Relaxed structures: P-6m2 ZrTe(11-20) on Pnma NiSi(011)

4 cells of ZrTe(11-20) on 3 of NiSi(011), with [1-100] along [01-1]; the film is strained by −1.1% and −1.1% in the plane and +1.1% along its normal. The learned potential PET-MAD placed the film on the substrate, for up to three pairs of terminations. DFT then relaxed up to 6 Å on each side of the interface, with the rest of the substrate held and the rest of the film rigid, and the same atoms of each slab alone.

The interface (60 Ni, 60 Si, 28 Te and 28 Zr atoms), relaxed in r2SCAN+rVV10:
176
Lattice="0 6.486 0 -15.3269 0 0 0 0 40.32" pbc="T T F"
Si -14.452 1.439 6.759
Si -9.343 1.439 6.759
Si -4.234 1.439 6.759
Si -13.646 4.678 6.751
Si -8.537 4.678 6.751
Si -3.428 4.678 6.751
Ni -12.773 0.145 7.482
Ni -7.664 0.145 7.482
Ni -2.555 0.145 7.482
Ni -10.219 3.39 7.481
Ni -5.11 3.39 7.481
Ni -0.001 3.39 7.481
Ni -12.841 2.756 7.728
Ni -7.732 2.756 7.728
Ni -2.623 2.756 7.728
Ni -15.257 5.998 7.722
Ni -10.148 5.998 7.722
Ni -5.039 5.998 7.722
Si -11.15 1.446 8.404
Si -6.041 1.446 8.404
Si -0.932 1.446 8.404
Si -11.84 4.692 8.401
Si -6.731 4.692 8.401
Si -1.622 4.692 8.401
Si -14.39 2.918 9.466
Si -9.281 2.918 9.466
Si -4.172 2.918 9.466
Si -13.709 6.159 9.465
Si -8.6 6.159 9.465
Si -3.491 6.159 9.465
Ni -12.72 1.607 10.2
Ni -7.611 1.607 10.2
Ni -2.502 1.607 10.2
Ni -10.27 4.851 10.2
Ni -5.161 4.851 10.2
Ni -0.052 4.851 10.2
Ni -15.3 1.036 10.527
Ni -10.191 1.036 10.527
Ni -5.082 1.036 10.527
Ni -12.798 4.28 10.53
Ni -7.689 4.28 10.53
Ni -2.58 4.28 10.53
Si -11.139 2.966 11.311
Si -6.03 2.966 11.311
Si -0.921 2.966 11.311
Si -11.85 6.21 11.309
Si -6.741 6.21 11.309
Si -1.632 6.21 11.309
Si -13.687 1.331 12.252
Si -8.578 1.331 12.252
Si -3.469 1.331 12.252
Si -14.413 4.574 12.252
Si -9.304 4.574 12.252
Si -4.195 4.574 12.252
Ni -10.259 0.033 13.029
Ni -5.15 0.033 13.029
Ni -0.041 0.033 13.029
Ni -12.731 3.276 13.029
Ni -7.622 3.276 13.029
Ni -2.513 3.276 13.029
Ni -15.286 2.69 13.379
Ni -10.177 2.69 13.379
Ni -5.068 2.69 13.379
Ni -12.813 5.933 13.379
Ni -7.704 5.933 13.379
Ni -2.595 5.933 13.379
Si -11.858 1.392 14.155
Si -6.749 1.392 14.155
Si -1.64 1.392 14.155
Si -11.132 4.635 14.155
Si -6.023 4.635 14.155
Si -0.914 4.635 14.155
Si -13.688 3.007 15.12
Si -8.591 3.004 15.113
Si -3.477 3 15.11
Si -14.416 6.24 15.12
Si -9.308 6.231 15.109
Si -4.188 6.234 15.11
Ni -10.258 1.705 15.87
Ni -5.148 1.681 15.87
Ni -0.017 1.695 15.927
Ni -12.754 4.93 15.948
Ni -7.622 4.916 15.897
Ni -2.515 4.939 15.889
Ni -12.831 1.113 16.204
Ni -7.689 1.075 16.185
Ni -2.583 1.107 16.227
Ni -5.069 4.337 16.215
Ni -15.261 4.358 16.226
Ni -10.178 4.365 16.236
Si -1.615 3.061 16.939
Si -11.162 6.306 16.946
Si -11.854 3.043 17.03
Si -6.742 3.014 16.987
Si -6.031 6.257 16.994
Si -0.908 6.278 17.01
Si -9.212 1.347 17.914
Si -4.189 1.304 17.942
Si -8.515 4.562 18.026
Si -3.47 4.58 18.003
Si -14.332 1.383 18.06
Si -13.659 4.583 18.137
Ni -7.588 0.01 18.719
Ni -2.518 0.022 18.725
Ni -12.687 0.053 18.721
Ni -10.255 3.287 18.663
Ni -5.197 3.281 18.686
Ni -0.097 3.309 18.692
Ni -2.614 2.636 18.888
Ni -10.148 5.843 18.858
Ni -5.058 5.857 19.011
Ni -7.696 2.688 19.073
Ni -15.32 5.87 19.091
Ni -12.708 2.703 19.15
Si -10.939 1.336 19.566
Si -5.964 1.357 19.559
Si -0.906 1.37 19.566
Si -1.705 4.539 19.885
Si -6.696 4.581 19.965
Si -11.765 4.697 19.95
Zr -2.543 6.445 21.549
Te -8.481 2.135 21.593
Zr -14.052 6.165 21.558
Te -4.449 2.209 21.699
Zr -10.43 6.34 21.722
Zr -6.438 0.006 21.756
Te -12.418 2.06 21.804
Te -0.575 2.039 21.997
Zr -6.446 3.093 23.613
Te -8.403 5.291 23.586
Te -4.498 5.319 23.571
Te -0.691 5.301 23.602
Zr -10.321 3.061 23.663
Zr -2.601 3.087 23.75
Te -12.229 5.28 23.689
Zr -14.111 3.132 23.88
Te -12.177 1.98 25.63
Te -8.362 2.017 25.552
Te -4.558 2.013 25.573
Te -0.722 1.985 25.65
Zr -14.126 6.31 25.622
Zr -10.272 6.309 25.591
Zr -6.456 6.305 25.551
Zr -2.629 6.315 25.577
Zr -14.118 3.072 27.508
Zr -10.286 3.072 27.508
Zr -6.454 3.072 27.508
Zr -2.623 3.072 27.508
Te -12.202 5.249 27.508
Te -8.37 5.249 27.508
Te -4.539 5.249 27.508
Te -0.707 5.249 27.508
Te -12.202 2.038 29.438
Te -8.371 2.038 29.438
Te -4.539 2.038 29.438
Te -0.707 2.038 29.438
Zr -14.118 6.354 29.41
Zr -10.286 6.354 29.41
Zr -6.454 6.354 29.41
Zr -2.622 6.354 29.41
Te -12.204 5.261 31.32
Te -8.372 5.261 31.32
Te -4.54 5.261 31.32
Te -0.708 5.261 31.32
Zr -14.117 3.041 31.403
Zr -10.285 3.041 31.403
Zr -6.454 3.041 31.403
Zr -2.622 3.041 31.403
Zr -14.123 0.32 32.761
Zr -10.291 0.32 32.761
Zr -6.459 0.32 32.761
Zr -2.627 0.32 32.761
Te -12.203 2.302 33.632
Te -8.372 2.302 33.632
Te -4.54 2.302 33.632
Te -0.708 2.302 33.632

The strained slab of P-6m2 ZrTe(11-20) alone (28 Te and 28 Zr atoms), relaxed in r2SCAN+rVV10:
56
Lattice="0 6.486 0 -15.3269 0 0 0 0 25.6" pbc="T T F"
Te -12.163 2.167 6.694
Te -8.331 2.17 6.694
Te -4.499 2.168 6.694
Te -0.667 2.17 6.693
Zr -14.081 0.218 7.599
Zr -10.245 0.218 7.598
Zr -6.417 0.218 7.598
Zr -2.582 0.219 7.598
Zr -14.079 2.917 8.939
Zr -10.247 2.917 8.939
Zr -6.415 2.917 8.939
Zr -2.584 2.917 8.939
Te -12.163 5.109 8.968
Te -8.331 5.108 8.97
Te -4.5 5.109 8.968
Te -0.668 5.108 8.97
Te -12.163 1.916 10.895
Te -8.331 1.915 10.895
Te -4.499 1.916 10.895
Te -0.668 1.915 10.895
Zr -14.078 6.217 10.876
Zr -10.247 6.217 10.876
Zr -6.415 6.217 10.876
Zr -2.584 6.217 10.876
Zr -14.079 2.963 12.803
Zr -10.247 2.963 12.803
Zr -6.415 2.963 12.803
Zr -2.583 2.963 12.803
Te -12.163 5.14 12.803
Te -8.331 5.14 12.803
Te -4.499 5.14 12.803
Te -0.667 5.14 12.803
Te -12.163 1.929 14.733
Te -8.331 1.929 14.733
Te -4.5 1.929 14.733
Te -0.668 1.929 14.733
Zr -14.078 6.245 14.705
Zr -10.246 6.245 14.705
Zr -6.415 6.245 14.705
Zr -2.583 6.245 14.705
Te -12.164 5.152 16.615
Te -8.332 5.152 16.615
Te -4.501 5.152 16.615
Te -0.669 5.152 16.615
Zr -14.078 2.932 16.698
Zr -10.246 2.932 16.698
Zr -6.414 2.932 16.698
Zr -2.582 2.932 16.698
Zr -14.083 0.21 18.056
Zr -10.251 0.21 18.056
Zr -6.42 0.21 18.056
Zr -2.588 0.21 18.056
Te -12.164 2.193 18.927
Te -8.332 2.193 18.927
Te -4.5 2.193 18.927
Te -0.669 2.193 18.927
